Relaxed crystal structures

Ir3Ga2S2 (R-3m), relaxed in r2SCAN:
{"group": "R-3m", "cell": {"a": 5.551, "c": 12.699}, "sites": [["Ir", "9d", 0.5, 0, 0.5], ["Ga", "3a", 0, 0, 0], ["Ga", "3b", 0, 0, 0.5], ["S", "6c", 0, 0, 0.2951]]}

Ir3GaSnS2 (R-3m), relaxed in r2SCAN:
{"group": "R-3m", "cell": {"a": 5.604, "c": 13.27}, "sites": [["Ir", "9d", 0.5, 0, 0.5], ["Sn", "3a", 0, 0, 0], ["Ga", "3b", 0, 0, 0.5], ["S", "6c", 0, 0, 0.2897]]}

Ru3Sn2S2 (R-3m), relaxed in r2SCAN:
{"group": "R-3m", "cell": {"a": 5.636, "c": 13.437}, "sites": [["Ru", "9d", 0.5, 0, 0.5], ["Sn", "3a", 0, 0, 0], ["Sn", "3b", 0, 0, 0.5], ["S", "6c", 0, 0, 0.2887]]}

Ru3SnGeS2 (R-3m), relaxed in r2SCAN:
{"group": "R-3m", "cell": {"a": 5.5, "c": 13.449}, "sites": [["Ru", "9d", 0.5, 0, 0.5], ["Sn", "3a", 0, 0, 0], ["Ge", "3b", 0, 0, 0.5], ["S", "6c", 0, 0, 0.2919]]}

Ir3InGaS2 (R-3m), relaxed in r2SCAN:
{"group": "R-3m", "cell": {"a": 5.534, "c": 13.656}, "sites": [["Ir", "9d", 0.5, 0, 0.5], ["In", "3a", 0, 0, 0], ["Ga", "3b", 0, 0, 0.5], ["S", "6c", 0, 0, 0.2886]]}

LaRh3SnS2 (R-3m), relaxed in PBE:
{"group": "R-3m", "cell": {"a": 5.555, "c": 15.847}, "sites": [["Rh", "9d", 0.5, 0, 0.5], ["La", "3a", 0, 0, 0], ["Sn", "3b", 0, 0, 0.5], ["S", "6c", 0, 0, 0.2755]]}

LaRh3TlS2 (R-3m), relaxed in PBE:
{"group": "R-3m", "cell": {"a": 5.655, "c": 15.414}, "sites": [["Rh", "9d", 0.5, 0, 0.5], ["La", "3a", 0, 0, 0], ["Tl", "3b", 0, 0, 0.5], ["S", "6c", 0, 0, 0.2756]]}

LaRh3CdS2 (R-3m), relaxed in PBE:
{"group": "R-3m", "cell": {"a": 5.571, "c": 15.537}, "sites": [["Rh", "9d", 0.5, 0, 0.5], ["La", "3a", 0, 0, 0], ["Cd", "3b", 0, 0, 0.5], ["S", "6c", 0, 0, 0.2755]]}

ThRh3CdS2 (R-3m), relaxed in PBE:
{"group": "R-3m", "cell": {"a": 5.618, "c": 14.742}, "sites": [["Rh", "9d", 0.5, 0, 0.5], ["Th", "3a", 0, 0, 0], ["Cd", "3b", 0, 0, 0.5], ["S", "6c", 0, 0, 0.2814]]}
